Relaxed point defects in HfNi2Rh (P4/mmm)

Each is one defect in a periodic cell, named by the atoms that it adds and removes. Nearby atoms may have rearranged, and its site needn't be the most stable one. Unless it was free, the lattice is the bulk crystal's, which may come from another functional.

One Hf vacancy (Hf15Ni32Rh16, net moment 3.5 μB), relaxed in PBEsol:
63
Lattice="-7.5105 -7.5105 0 0 7.5105 7.5267 -15.0211 15.0211 15.0535" pbc="T T T"
Rh -5.713 -5.713 0
Hf -3.755 -3.755 0
Rh -1.798 -1.798 0
Ni -5.635 -3.764 1.875
Ni -3.747 -1.875 1.875
Rh -5.632 -1.878 3.759
Hf -3.755 0 3.763
Hf -3.755 3.755 3.763
Hf 0 3.755 3.763
Ni -7.511 -1.823 5.677
Ni -9.334 0 5.677
Ni -5.688 0 5.677
Ni -7.511 1.823 5.677
Ni -3.764 1.875 5.652
Ni -5.635 3.747 5.652
Ni -1.875 3.764 5.652
Ni -3.747 5.635 5.652
Rh -9.308 1.798 7.527
Rh -13.143 1.878 7.527
Hf -7.511 3.747 7.527
Hf -11.266 3.755 7.527
Rh -9.389 5.632 7.527
Rh -5.632 5.632 7.527
Hf -7.511 7.511 7.527
Hf -3.747 7.511 7.527
Ni -15.021 1.88 9.405
Ni -11.257 1.875 9.402
Ni -9.386 3.747 9.402
Ni -13.146 3.764 9.402
Ni -11.274 5.635 9.402
Ni -7.511 5.631 9.405
Ni -9.39 7.511 9.405
Ni -5.631 7.511 9.405
Rh -16.899 5.632 11.295
Rh -13.143 5.632 11.295
Rh -9.389 5.632 11.286
Hf -15.021 7.511 11.304
Hf -11.266 7.511 11.29
Hf -7.511 7.511 11.276
Rh -13.143 9.389 11.295
Rh -9.389 9.389 11.286
Rh -5.632 9.389 11.286
Hf -11.266 11.266 11.29
Hf -7.511 11.266 11.29
Ni -16.901 7.511 13.175
Ni -13.141 7.511 13.175
Ni -15.021 9.39 13.175
Ni -11.257 9.386 13.179
Ni -13.146 11.274 13.179
Ni -9.386 11.257 13.179
Ni -11.274 13.146 13.179
Ni -7.511 13.141 13.175
Rh -16.899 9.389 15.053
Hf -15.021 11.274 15.053
Rh -13.223 13.223 15.053
Hf -11.274 15.021 15.053
Ni -18.785 9.386 16.928
Ni -16.896 11.274 16.928
Ni -15.021 13.198 16.904
Ni -16.844 15.021 16.904
Ni -13.198 15.021 16.904
Ni -15.021 16.844 16.904
Rh -16.899 16.899 18.821
